Relaxed structures: P6222 TaGe2(10-11) on P63mc AlN(11-20)

2 cells of TaGe2(10-11) on 3 of AlN(11-20), with [1-210] along [0001]; the film is strained by +1.0% and +0.5% in the plane and −0.2% along its normal. The learned potential PET-MAD placed the film on the substrate, for up to three pairs of terminations. DFT then relaxed up to 6 Å on each side of the interface, with the rest of the substrate held and the rest of the film rigid, and the same atoms of each slab alone.

The interface (72 Al, 48 Ge, 72 N and 24 Ta atoms), relaxed in r2SCAN+rVV10:
216
Lattice="4.9718 0 0 0 16.1163 0 0 0 46.08" pbc="T T F"
N 3.107 0.896 6.899
N 0.623 4.478 6.9
N 3.107 6.269 6.899
N 0.623 9.85 6.9
N 3.107 11.641 6.899
N 0.623 15.223 6.9
Al 4.869 0.734 7.07
Al 2.385 4.64 7.067
Al 4.869 6.106 7.07
Al 2.385 10.012 7.067
Al 4.869 11.478 7.07
Al 2.385 15.384 7.067
N 0.591 1.79 8.42
Al 2.488 1.804 8.382
Al 0.001 3.568 8.381
N 3.077 3.582 8.418
N 0.591 7.162 8.42
Al 2.488 7.176 8.382
Al 0.001 8.94 8.381
N 3.077 8.954 8.418
N 0.591 12.534 8.42
Al 2.488 12.548 8.382
Al 0.001 14.312 8.381
N 3.077 14.327 8.418
N 3.063 0.905 9.975
Al 4.963 0.891 9.994
N 0.577 4.468 9.975
Al 2.478 4.482 9.993
N 3.063 6.277 9.975
Al 4.963 6.263 9.994
N 0.577 9.84 9.975
Al 2.478 9.854 9.993
N 3.063 11.649 9.975
Al 4.963 11.635 9.994
N 0.577 15.212 9.975
Al 2.478 15.226 9.993
N 0.582 1.79 11.528
Al 2.478 1.794 11.53
N 3.068 3.582 11.527
Al 4.963 3.579 11.529
N 0.582 7.162 11.528
Al 2.478 7.166 11.53
N 3.068 8.954 11.527
Al 4.963 8.951 11.529
N 0.582 12.534 11.528
Al 2.478 12.538 11.53
N 3.068 14.326 11.527
Al 4.963 14.323 11.529
N 3.066 0.895 13.076
Al 4.963 0.895 13.076
N 0.58 4.477 13.076
Al 2.478 4.477 13.076
N 3.066 6.267 13.076
Al 4.963 6.267 13.076
N 0.58 9.849 13.076
Al 2.478 9.849 13.076
N 3.066 11.64 13.076
Al 4.963 11.64 13.076
N 0.58 15.221 13.076
Al 2.478 15.221 13.076
N 0.58 1.791 14.627
Al 2.478 1.791 14.627
N 3.066 3.581 14.627
Al 4.963 3.581 14.627
N 0.58 7.163 14.627
Al 2.478 7.163 14.627
N 3.066 8.954 14.627
Al 4.963 8.954 14.627
N 0.58 12.535 14.627
Al 2.478 12.535 14.627
N 3.066 14.326 14.627
Al 4.963 14.326 14.627
N 3.066 0.895 16.178
Al 4.963 0.895 16.178
N 0.58 4.477 16.178
Al 2.478 4.477 16.178
N 3.066 6.267 16.178
Al 4.963 6.267 16.178
N 0.58 9.849 16.178
Al 2.478 9.849 16.178
N 3.066 11.64 16.178
Al 4.963 11.64 16.178
N 0.58 15.221 16.178
Al 2.478 15.221 16.178
N 0.58 1.791 17.728
Al 2.478 1.791 17.728
N 3.066 3.581 17.728
Al 4.963 3.581 17.728
N 0.58 7.163 17.728
Al 2.478 7.163 17.728
N 3.066 8.954 17.728
Al 4.963 8.954 17.728
N 0.58 12.535 17.728
Al 2.478 12.535 17.728
N 3.066 14.326 17.728
Al 4.963 14.326 17.728
N 3.067 0.899 19.274
Al 4.964 0.901 19.286
N 0.579 4.472 19.292
Al 2.478 4.482 19.28
N 3.065 6.276 19.294
Al 4.965 6.265 19.285
N 0.58 9.843 19.279
Al 2.478 9.843 19.288
N 3.062 11.633 19.283
Al 4.958 11.634 19.27
N 0.578 15.227 19.277
Al 2.474 15.224 19.27
N 0.585 1.79 20.846
Al 2.481 1.803 20.814
N 3.066 3.596 20.829
N 0.582 7.149 20.84
Al 4.968 8.94 20.825
N 0.569 12.538 20.808
Al 2.463 12.532 20.834
N 3.059 14.315 20.802
Al 4.951 14.324 20.82
Al 4.964 3.582 20.862
Al 2.481 7.167 20.861
N 3.072 8.96 20.853
N 3.095 0.855 22.326
Al 4.924 11.643 22.335
Al 2.47 15.206 22.343
Al 0.009 0.88 22.405
N 0.577 4.461 22.439
Al 2.463 4.496 22.379
N 3.072 6.28 22.436
Al 4.969 6.25 22.407
N 0.603 9.879 22.35
Al 2.494 9.873 22.415
N 3.042 11.655 22.408
N 0.582 15.212 22.374
Al 2.489 1.733 23.813
N 3.087 3.484 23.797
N 0.529 12.552 23.843
N 0.629 7.204 23.877
Al 0.04 8.969 23.851
N 3.071 14.331 23.851
Al 4.925 14.35 23.926
N 0.608 1.741 23.96
Al 4.964 3.553 24.036
Al 2.486 7.228 23.997
N 3.108 9.001 23.954
Al 2.436 12.554 23.992
Ge 4.868 11.642 25.45
Ge 2.446 3.811 25.602
Ge 4.514 6.628 25.556
Ge 2.015 14.813 25.561
Ta 1.125 1.273 26.056
Ta 3.573 9.302 26.062
Ta 0.057 4.345 26.8
Ta 2.533 12.358 26.84
Ge 3.659 2.028 26.973
Ge 1.196 10.068 27.027
Ta 1.326 7.464 27.363
Ta 3.81 15.533 27.364
Ge 0.087 13.24 27.558
Ge 2.602 5.244 27.758
Ge 1.316 0.067 28.413
Ge 1.329 2.774 28.441
Ge 3.814 8.145 28.426
Ge 3.859 10.871 28.463
Ge 0.081 5.925 29.09
Ge 2.566 13.992 29.083
Ge 3.766 0.948 29.583
Ta 3.799 3.618 29.602
Ge 1.288 9.01 29.593
Ta 1.323 11.68 29.584
Ta 2.531 6.72 30.297
Ta 0.046 14.776 30.305
Ge 1.295 4.388 30.836
Ge 3.786 12.453 30.829
Ta 1.302 1.701 30.865
Ta 3.784 9.755 30.855
Ge 0.064 7.453 31.419
Ge 2.55 15.511 31.419
Ge 3.822 5.16 32.026
Ge 1.336 13.218 32.026
Ge 3.822 2.493 32.056
Ge 1.336 10.551 32.056
Ge 0.06 0.197 32.664
Ge 2.546 8.256 32.664
Ge 1.287 3.251 33.236
Ta 1.315 5.939 33.237
Ge 3.773 11.309 33.236
Ta 3.801 13.997 33.237
Ta 2.551 0.957 33.843
Ta 0.066 9.015 33.843
Ta 3.807 4.03 34.421
Ge 3.783 6.708 34.448
Ta 1.321 12.088 34.421
Ge 1.297 14.766 34.448
Ge 0.055 1.771 35.051
Ge 2.541 9.829 35.051
Ge 1.348 7.538 35.646
Ge 3.834 15.596 35.646
Ge 1.363 4.821 35.653
Ge 3.848 12.879 35.653
Ge 2.602 2.534 36.358
Ge 0.116 10.592 36.358
Ta 1.331 0.211 36.707
Ta 3.817 8.269 36.707
Ge 3.804 5.601 36.883
Ge 1.319 13.659 36.883
Ta 0.058 3.288 37.42
Ta 2.544 11.346 37.42
Ta 1.312 6.377 37.974
Ta 3.798 14.435 37.974
Ge 3.803 0.967 38.265
Ge 1.317 9.026 38.265
Ge 2.594 4.106 38.68
Ge 0.108 12.164 38.68
Ge 1.301 1.565 39.135
Ge 3.787 9.624 39.135
Ge 3.79 6.942 39.193
Ge 1.304 15 39.193

The strained slab of P6222 TaGe2(10-11) alone (48 Ge and 24 Ta atoms), relaxed in r2SCAN+rVV10:
72
Lattice="4.9718 0 0 0 16.1163 0 0 0 26.88" pbc="T T F"
Ge 2.24 3.589 6.483
Ge 4.726 11.647 6.483
Ge 3.908 6.714 7.083
Ge 1.422 14.773 7.083
Ta 1.159 1.238 7.338
Ta 3.645 9.296 7.338
Ta 4.886 4.317 7.881
Ta 2.4 12.375 7.881
Ge 3.627 2.016 7.967
Ge 1.141 10.074 7.967
Ta 1.237 7.469 8.435
Ta 3.723 15.527 8.435
Ge 2.406 5.105 8.666
Ge 4.891 13.163 8.666
Ge 1.229 0.131 9.633
Ge 1.266 2.82 9.565
Ge 3.715 8.189 9.633
Ge 3.752 10.878 9.565
Ge 4.943 5.939 10.173
Ge 2.458 13.997 10.173
Ge 3.664 0.968 10.67
Ta 3.706 3.647 10.675
Ge 1.178 9.026 10.67
Ta 1.22 11.705 10.675
Ta 2.426 6.706 11.39
Ta 4.912 14.764 11.39
Ge 1.2 4.399 11.936
Ge 3.686 12.457 11.936
Ta 1.204 1.709 11.989
Ta 3.69 9.767 11.989
Ge 4.941 7.456 12.525
Ge 2.455 15.514 12.525
Ge 3.728 5.163 13.133
Ge 1.242 13.221 13.133
Ge 3.728 2.497 13.162
Ge 1.242 10.555 13.162
Ge 4.938 0.201 13.77
Ge 2.452 8.259 13.77
Ge 1.193 3.254 14.342
Ta 1.22 5.942 14.344
Ge 3.679 11.312 14.342
Ta 3.706 14.001 14.344
Ta 2.457 0.961 14.949
Ta 4.943 9.019 14.949
Ta 3.712 4.033 15.528
Ta 1.226 12.091 15.528
Ge 3.688 6.712 15.554
Ge 1.202 14.77 15.554
Ge 4.932 1.775 16.157
Ge 2.446 9.833 16.157
Ge 1.268 4.825 16.76
Ge 1.253 7.541 16.753
Ge 3.754 12.883 16.76
Ge 3.739 15.599 16.753
Ge 2.508 2.537 17.464
Ge 0.022 10.595 17.464
Ta 1.237 0.214 17.814
Ta 3.723 8.273 17.814
Ge 3.71 5.604 17.99
Ge 1.224 13.662 17.99
Ta 4.935 3.291 18.526
Ta 2.449 11.349 18.526
Ta 1.218 6.38 19.08
Ta 3.704 14.439 19.08
Ge 3.708 0.971 19.372
Ge 1.222 9.029 19.372
Ge 2.499 4.109 19.787
Ge 0.013 12.168 19.787
Ge 1.206 1.569 20.241
Ge 3.692 9.627 20.241
Ge 3.696 6.945 20.299
Ge 1.21 15.004 20.299

The interface (72 Al, 48 Ge, 72 N and 24 Ta atoms), relaxed in r2SCAN+rVV10:
216
Lattice="4.9718 0 0 0 16.1163 0 0 0 46.08" pbc="T T F"
N 3.107 0.896 6.827
N 0.623 4.478 6.828
N 3.107 6.269 6.827
N 0.623 9.85 6.828
N 3.107 11.641 6.827
N 0.623 15.223 6.828
Al 4.869 0.734 6.998
Al 2.385 4.64 6.995
Al 4.869 6.106 6.998
Al 2.385 10.012 6.995
Al 4.869 11.478 6.998
Al 2.385 15.384 6.995
N 0.591 1.79 8.347
Al 2.488 1.804 8.31
Al 0.001 3.568 8.309
N 3.077 3.582 8.345
N 0.591 7.162 8.347
Al 2.488 7.176 8.31
Al 0.001 8.94 8.309
N 3.077 8.954 8.345
N 0.591 12.534 8.347
Al 2.488 12.548 8.31
Al 0.001 14.312 8.309
N 3.077 14.327 8.345
N 3.063 0.905 9.903
Al 4.963 0.891 9.922
N 0.577 4.468 9.902
Al 2.478 4.482 9.921
N 3.063 6.277 9.903
Al 4.963 6.263 9.922
N 0.577 9.84 9.902
Al 2.478 9.854 9.921
N 3.063 11.649 9.903
Al 4.963 11.635 9.922
N 0.577 15.212 9.902
Al 2.478 15.226 9.921
N 0.582 1.79 11.455
Al 2.478 1.794 11.457
N 3.068 3.582 11.454
Al 4.963 3.579 11.457
N 0.582 7.162 11.455
Al 2.478 7.166 11.457
N 3.068 8.954 11.454
Al 4.963 8.951 11.457
N 0.582 12.534 11.455
Al 2.478 12.538 11.457
N 3.068 14.326 11.454
Al 4.963 14.323 11.457
N 3.066 0.895 13.004
Al 4.963 0.895 13.004
N 0.58 4.477 13.004
Al 2.478 4.477 13.004
N 3.066 6.267 13.004
Al 4.963 6.267 13.004
N 0.58 9.849 13.004
Al 2.478 9.849 13.004
N 3.066 11.64 13.004
Al 4.963 11.64 13.004
N 0.58 15.221 13.004
Al 2.478 15.221 13.004
N 0.58 1.791 14.554
Al 2.478 1.791 14.554
N 3.066 3.581 14.554
Al 4.963 3.581 14.554
N 0.58 7.163 14.554
Al 2.478 7.163 14.554
N 3.066 8.954 14.554
Al 4.963 8.954 14.554
N 0.58 12.535 14.554
Al 2.478 12.535 14.554
N 3.066 14.326 14.554
Al 4.963 14.326 14.554
N 3.066 0.895 16.105
Al 4.963 0.895 16.105
N 0.58 4.477 16.105
Al 2.478 4.477 16.105
N 3.066 6.267 16.105
Al 4.963 6.267 16.105
N 0.58 9.849 16.105
Al 2.478 9.849 16.105
N 3.066 11.64 16.105
Al 4.963 11.64 16.105
N 0.58 15.221 16.105
Al 2.478 15.221 16.105
N 0.58 1.791 17.656
Al 2.478 1.791 17.656
N 3.066 3.581 17.656
Al 4.963 3.581 17.656
N 0.58 7.163 17.656
Al 2.478 7.163 17.656
N 3.066 8.954 17.656
Al 4.963 8.954 17.656
N 0.58 12.535 17.656
Al 2.478 12.535 17.656
N 3.066 14.326 17.656
Al 4.963 14.326 17.656
N 3.067 0.908 19.225
Al 4.968 0.893 19.216
N 0.584 4.472 19.199
Al 2.482 4.469 19.219
N 3.063 6.262 19.223
Al 4.962 6.264 19.206
N 0.583 9.854 19.198
Al 2.477 9.851 19.19
N 3.069 11.64 19.185
Al 4.963 11.644 19.206
N 0.578 15.217 19.224
Al 2.479 15.232 19.216
Al 0.001 3.566 20.736
N 3.074 8.939 20.718
Al 4.964 8.95 20.736
Al 2.475 12.562 20.705
N 0.587 1.77 20.781
Al 2.491 1.786 20.806
N 3.076 3.59 20.788
N 0.571 7.161 20.757
Al 2.468 7.157 20.785
N 0.585 12.543 20.753
N 3.059 14.348 20.776
Al 4.958 14.325 20.794
Al 2.499 9.866 22.229
N 3.096 11.632 22.19
Al 0.007 0.836 22.336
N 0.612 4.495 22.255
Al 4.924 6.268 22.299
N 0.62 9.869 22.268
Al 0.004 11.65 22.315
N 3.084 0.874 22.371
Al 2.509 4.51 22.363
N 3.032 6.316 22.398
N 0.562 15.17 22.391
Al 2.453 15.212 22.359
Al 0.044 3.467 23.677
Al 2.453 12.468 23.703
N 0.678 1.733 23.826
N 3.195 3.564 23.85
N 0.501 7.191 23.814
Al 0.021 8.983 23.784
N 3.136 9.047 23.765
N 3.041 14.217 23.839
N 0.601 12.514 23.876
Al 2.541 1.804 23.958
Al 2.417 7.278 23.997
Al 4.928 14.291 24.007
Ge 3.256 10.578 25.133
Ge 1.418 4.576 25.431
Ge 4.562 1.165 25.514
Ge 4.657 6.484 25.532
Ge 2.319 14.35 25.677
Ta 0.888 11.793 25.989
Ta 3.721 3.764 26.215
Ge 1.287 9.188 26.212
Ta 2.325 6.81 26.84
Ta 4.9 15.007 26.878
Ge 3.55 12.687 27.223
Ta 1.137 2.025 27.534
Ta 3.592 10.024 27.608
Ge 0.914 4.635 27.744
Ge 2.501 15.928 27.745
Ge 4.798 7.719 27.923
Ge 3.621 2.606 28.575
Ge 3.595 5.342 28.595
Ge 1.105 10.791 28.614
Ge 1.154 13.442 28.572
Ge 4.896 0.398 29.214
Ge 2.311 8.496 29.302
Ta 3.583 14.242 29.748
Ta 1.068 6.222 29.844
Ge 3.555 11.573 29.803
Ge 1.111 3.473 29.924
Ta 2.352 1.202 30.454
Ta 4.814 9.263 30.477
Ta 3.584 4.271 31.034
Ge 3.562 6.961 31.037
Ta 1.098 12.329 31.034
Ge 1.076 15.019 31.037
Ge 4.822 1.961 31.611
Ge 2.336 10.019 31.611
Ge 1.123 5.059 32.248
Ge 1.123 7.726 32.219
Ge 3.609 13.117 32.248
Ge 3.609 15.784 32.219
Ge 2.333 2.764 32.856
Ge 4.818 10.822 32.856
Ta 1.101 0.447 33.43
Ge 3.559 5.817 33.428
Ta 3.587 8.505 33.43
Ge 1.073 13.875 33.428
Ta 4.82 3.529 34.016
Ta 2.334 11.587 34.016
Ge 3.558 1.231 34.625
Ta 1.095 6.573 34.639
Ge 1.072 9.289 34.625
Ta 3.581 14.631 34.639
Ge 2.341 4.303 35.228
Ge 4.827 12.361 35.228
Ge 1.115 2.018 35.806
Ge 3.64 7.382 35.829
Ge 3.6 10.076 35.806
Ge 1.154 15.44 35.829
Ge 4.858 5.049 36.628
Ge 2.372 13.107 36.628
Ge 3.555 0.057 36.982
Ta 3.612 2.744 36.953
Ge 1.069 8.115 36.982
Ta 1.126 10.802 36.953
Ta 2.336 5.896 37.589
Ta 4.822 13.954 37.589
Ta 1.077 0.907 38.154
Ta 3.563 8.965 38.154
Ge 1.349 3.538 38.321
Ge 3.835 11.596 38.321
Ge 4.84 6.592 38.839
Ge 2.354 14.65 38.839
Ge 3.579 1.098 39.298
Ge 1.093 9.156 39.298

The strained slab of P6222 TaGe2(10-11) alone (48 Ge and 24 Ta atoms), relaxed in r2SCAN+rVV10:
72
Lattice="4.9718 0 0 0 16.1163 0 0 0 28" pbc="T T F"
Ge 1.031 3.744 6.876
Ge 3.517 11.802 6.876
Ge 4.825 6.29 7.346
Ge 2.339 14.348 7.346
Ge 3.937 1.293 7.874
Ge 1.451 9.351 7.874
Ta 3.52 3.871 8.054
Ta 1.034 11.929 8.054
Ta 2.364 6.983 8.661
Ta 4.85 15.041 8.661
Ge 1.075 4.762 9.203
Ge 3.561 12.82 9.203
Ta 1.216 2.062 9.291
Ta 3.702 10.12 9.291
Ge 4.881 7.807 9.579
Ge 2.395 15.865 9.579
Ge 3.687 2.779 10.41
Ge 3.693 5.478 10.375
Ge 1.201 10.837 10.41
Ge 1.207 13.536 10.375
Ge 4.888 0.514 11.007
Ge 2.402 8.572 11.007
Ge 1.143 3.59 11.598
Ta 1.135 6.302 11.568
Ge 3.629 11.648 11.598
Ta 3.621 14.36 11.568
Ta 2.384 1.28 12.201
Ta 4.869 9.338 12.201
Ta 3.637 4.353 12.799
Ge 3.615 7.043 12.803
Ta 1.151 12.411 12.799
Ge 1.129 15.101 12.803
Ge 4.876 2.042 13.377
Ge 2.39 10.101 13.377
Ge 1.176 5.141 14.014
Ge 1.176 7.808 13.985
Ge 3.662 13.199 14.014
Ge 3.662 15.866 13.985
Ge 2.386 2.845 14.622
Ge 4.872 10.903 14.622
Ta 1.155 0.528 15.196
Ge 3.613 5.899 15.194
Ta 3.641 8.587 15.196
Ge 1.127 13.957 15.194
Ta 4.873 3.61 15.782
Ta 2.387 11.668 15.782
Ge 3.611 1.312 16.391
Ta 1.148 6.655 16.405
Ge 1.125 9.37 16.391
Ta 3.634 14.713 16.405
Ge 2.394 4.385 16.994
Ge 4.88 12.443 16.994
Ge 1.168 2.1 17.572
Ge 3.693 7.464 17.595
Ge 3.654 10.158 17.572
Ge 1.207 15.522 17.595
Ge 4.912 5.131 18.394
Ge 2.426 13.189 18.394
Ge 3.608 0.138 18.748
Ta 3.665 2.825 18.719
Ge 1.122 8.196 18.748
Ta 1.179 10.883 18.719
Ta 2.39 5.978 19.355
Ta 4.876 14.036 19.355
Ta 1.131 0.989 19.92
Ta 3.617 9.047 19.92
Ge 1.402 3.62 20.087
Ge 3.888 11.678 20.087
Ge 4.893 6.674 20.605
Ge 2.407 14.732 20.605
Ge 3.632 1.18 21.064
Ge 1.146 9.238 21.064

The interface (72 Al, 48 Ge, 72 N and 24 Ta atoms), relaxed in r2SCAN+rVV10:
216
Lattice="4.9718 0 0 0 16.1163 0 0 0 46.08" pbc="T T F"
N 3.107 0.896 6.95
N 3.107 6.269 6.95
N 3.107 11.641 6.95
N 0.623 4.478 6.951
N 0.623 9.85 6.951
N 0.623 15.223 6.951
Al 4.869 0.734 7.121
Al 2.385 4.64 7.118
Al 4.869 6.106 7.121
Al 2.385 10.012 7.118
Al 4.869 11.478 7.121
Al 2.385 15.384 7.118
Al 2.488 1.804 8.433
Al 0.001 3.568 8.432
Al 2.488 7.176 8.433
Al 0.001 8.94 8.432
Al 2.488 12.548 8.433
Al 0.001 14.312 8.432
N 0.591 1.79 8.47
N 3.077 3.582 8.469
N 0.591 7.162 8.47
N 3.077 8.954 8.469
N 0.591 12.534 8.47
N 3.077 14.327 8.469
N 3.063 0.905 10.026
Al 4.963 0.891 10.045
N 0.577 4.468 10.025
Al 2.478 4.482 10.044
N 3.063 6.277 10.026
Al 4.963 6.263 10.045
N 0.577 9.84 10.025
Al 2.478 9.854 10.044
N 3.063 11.649 10.026
Al 4.963 11.635 10.045
N 0.577 15.212 10.025
Al 2.478 15.226 10.044
N 0.582 1.79 11.578
Al 2.478 1.794 11.58
N 3.068 3.582 11.577
Al 4.963 3.579 11.58
N 0.582 7.162 11.578
Al 2.478 7.166 11.58
N 3.068 8.954 11.577
Al 4.963 8.951 11.58
N 0.582 12.534 11.578
Al 2.478 12.538 11.58
N 3.068 14.326 11.577
Al 4.963 14.323 11.58
N 3.066 0.895 13.127
Al 4.963 0.895 13.127
N 0.58 4.477 13.127
Al 2.478 4.477 13.127
N 3.066 6.267 13.127
Al 4.963 6.267 13.127
N 0.58 9.849 13.127
Al 2.478 9.849 13.127
N 3.066 11.64 13.127
Al 4.963 11.64 13.127
N 0.58 15.221 13.127
Al 2.478 15.221 13.127
N 0.58 1.791 14.678
Al 2.478 1.791 14.678
N 3.066 3.581 14.678
Al 4.963 3.581 14.678
N 0.58 7.163 14.678
Al 2.478 7.163 14.678
N 3.066 8.954 14.678
Al 4.963 8.954 14.678
N 0.58 12.535 14.678
Al 2.478 12.535 14.678
N 3.066 14.326 14.678
Al 4.963 14.326 14.678
N 3.066 0.895 16.228
Al 4.963 0.895 16.228
N 0.58 4.477 16.228
Al 2.478 4.477 16.228
N 3.066 6.267 16.228
Al 4.963 6.267 16.228
N 0.58 9.849 16.228
Al 2.478 9.849 16.228
N 3.066 11.64 16.228
Al 4.963 11.64 16.228
N 0.58 15.221 16.228
Al 2.478 15.221 16.228
N 0.58 1.791 17.779
Al 2.478 1.791 17.779
N 3.066 3.581 17.779
Al 4.963 3.581 17.779
N 0.58 7.163 17.779
Al 2.478 7.163 17.779
N 3.066 8.954 17.779
Al 4.963 8.954 17.779
N 0.58 12.535 17.779
Al 2.478 12.535 17.779
N 3.066 14.326 17.779
Al 4.963 14.326 17.779
N 3.061 0.902 19.347
Al 4.96 0.9 19.334
N 0.579 4.479 19.331
Al 2.476 4.477 19.326
N 3.066 6.268 19.326
Al 4.964 6.273 19.343
Al 2.481 9.838 19.341
N 3.074 11.627 19.32
Al 4.969 11.622 19.322
N 0.584 15.227 19.314
Al 2.478 15.226 19.322
N 0.58 9.831 19.355
Al 4.97 14.306 20.838
N 0.564 1.791 20.9
Al 2.465 1.79 20.911
N 3.061 3.58 20.878
Al 4.956 3.587 20.874
N 0.58 7.151 20.909
Al 2.474 7.164 20.868
Al 4.965 8.939 20.932
N 3.063 8.954 20.908
N 0.599 12.517 20.868
Al 2.495 12.53 20.859
N 3.078 14.318 20.853
Al 4.926 0.852 22.428
N 0.595 4.491 22.432
Al 2.478 4.49 22.417
N 3.084 6.259 22.403
Al 0.021 11.589 22.403
N 3.114 11.618 22.403
N 0.612 15.212 22.361
Al 2.495 15.212 22.421
N 3.039 0.876 22.478
Al 0.004 6.296 22.517
N 0.575 9.827 22.513
Al 2.462 9.857 22.465
N 3.093 3.455 23.844
Al 2.432 7.226 23.847
Al 4.97 14.261 23.818
Al 0.015 3.498 23.875
N 0.709 12.523 23.879
Al 2.601 12.605 23.882
N 3.182 14.32 23.882
N 0.528 1.716 23.975
N 0.634 7.244 24.002
N 3.054 8.973 23.991
Al 2.403 1.689 24.079
Al 4.933 8.963 24.158
Ge 0.88 11.664 25.607
Ge 3.149 3.683 25.743
Ge 3.467 6.215 25.763
Ge 1.183 14.824 25.83
Ge 4.943 1.22 25.901
Ge 2.494 9.286 25.895
Ge 0.659 4.387 26.222
Ge 3.35 12.293 26.408
Ta 0.953 7.011 26.571
Ta 3.604 14.958 26.65
Ta 2.36 1.832 27.241
Ta 4.845 9.926 27.166
Ge 3.525 7.729 27.81
Ta 1.115 13.084 27.904
Ta 3.641 5.011 28.031
Ge 1.047 15.793 28.05
Ge 4.888 2.711 28.309
Ge 2.362 10.792 28.343
Ge 3.649 0.396 29.003
Ge 1.137 5.777 28.988
Ge 1.115 8.461 28.995
Ge 3.609 13.815 29.005
Ge 2.319 3.45 29.637
Ge 4.819 11.544 29.628
Ge 3.557 6.58 30.249
Ta 3.565 9.273 30.22
Ta 1.073 1.209 30.272
Ge 1.081 14.598 30.285
Ta 4.823 4.263 30.83
Ta 2.337 12.322 30.83
Ge 3.561 1.967 31.438
Ta 1.097 7.335 31.435
Ge 1.075 10.025 31.438
Ta 3.583 15.393 31.435
Ge 2.336 5.025 32.013
Ge 4.822 13.083 32.013
Ge 1.122 0.065 32.65
Ge 1.122 2.732 32.62
Ge 3.608 8.123 32.65
Ge 3.608 10.79 32.62
Ge 4.818 5.827 33.258
Ge 2.332 13.886 33.258
Ge 3.559 0.823 33.83
Ta 3.587 3.511 33.831
Ge 1.073 8.881 33.83
Ta 1.101 11.569 33.831
Ta 2.327 6.598 34.413
Ta 4.812 14.657 34.413
Ta 1.092 1.591 35.052
Ge 1.064 4.278 35.089
Ta 3.578 9.649 35.052
Ge 3.55 12.336 35.089
Ge 4.821 7.371 35.61
Ge 2.335 15.429 35.61
Ge 3.591 2.4 36.21
Ge 3.583 5.101 36.154
Ge 1.105 10.458 36.21
Ge 1.097 13.159 36.154
Ge 4.818 0.131 37.05
Ge 2.332 8.189 37.05
Ta 1.114 5.854 37.355
Ta 3.6 13.912 37.355
Ge 1.069 3.25 37.77
Ge 3.555 11.308 37.77
Ta 2.306 0.912 37.959
Ta 4.792 8.97 37.959
Ta 3.545 3.994 38.427
Ta 1.059 12.052 38.427
Ge 3.772 6.589 38.638
Ge 1.286 14.647 38.638
Ge 4.687 1.678 39.209
Ge 2.201 9.737 39.209

The strained slab of P6222 TaGe2(10-11) alone (48 Ge and 24 Ta atoms), relaxed in r2SCAN+rVV10:
72
Lattice="4.9718 0 0 0 16.1163 0 0 0 26.88" pbc="T T F"
Ge 3.461 3.595 6.534
Ge 3.538 6.19 6.529
Ge 0.975 11.653 6.534
Ge 1.052 14.248 6.529
Ge 4.736 1.095 7.053
Ge 2.25 9.154 7.053
Ge 1.146 4.192 7.569
Ge 3.632 12.25 7.569
Ta 1.065 6.793 7.769
Ta 3.551 14.851 7.769
Ta 2.304 1.854 8.339
Ta 4.79 9.912 8.339
Ge 3.564 7.592 8.805
Ge 1.078 15.65 8.805
Ta 3.613 4.907 9.045
Ta 1.127 12.965 9.045
Ge 4.836 2.592 9.346
Ge 2.35 10.65 9.346
Ge 3.629 0.306 10.083
Ge 1.133 5.668 10.115
Ge 1.143 8.364 10.083
Ge 3.619 13.726 10.115
Ge 2.313 3.381 10.723
Ge 4.799 11.44 10.723
Ta 1.081 1.105 11.309
Ge 3.554 6.484 11.291
Ta 3.567 9.163 11.309
Ge 1.068 14.542 11.291
Ta 4.808 4.173 11.922
Ta 2.322 12.231 11.922
Ge 3.546 1.877 12.53
Ta 1.083 7.245 12.527
Ge 1.06 9.935 12.53
Ta 3.569 15.303 12.527
Ge 2.321 4.934 13.105
Ge 4.807 12.992 13.105
Ge 1.107 2.641 13.712
Ge 3.593 8.033 13.742
Ge 3.593 10.699 13.712
Ge 1.107 16.091 13.742
Ge 4.803 5.737 14.35
Ge 2.317 13.795 14.35
Ge 3.544 0.732 14.921
Ta 3.572 3.42 14.923
Ge 1.058 8.79 14.921
Ta 1.086 11.479 14.923
Ta 2.312 6.508 15.505
Ta 4.798 14.566 15.505
Ta 1.077 1.5 16.144
Ta 3.563 9.558 16.144
Ge 1.049 4.188 16.181
Ge 3.535 12.246 16.181
Ge 4.806 7.28 16.702
Ge 2.32 15.338 16.702
Ge 3.568 5.01 17.246
Ge 1.082 13.068 17.246
Ge 3.576 2.31 17.302
Ge 1.09 10.368 17.302
Ge 4.803 0.04 18.142
Ge 2.317 8.099 18.142
Ta 1.099 5.763 18.447
Ta 3.585 13.822 18.447
Ge 1.054 3.159 18.862
Ge 3.54 11.218 18.862
Ta 2.292 0.821 19.051
Ta 4.777 8.879 19.051
Ta 3.53 3.904 19.519
Ta 1.044 11.962 19.519
Ge 3.757 6.498 19.729
Ge 1.272 14.556 19.729
Ge 4.672 1.588 20.301
Ge 2.186 9.646 20.301
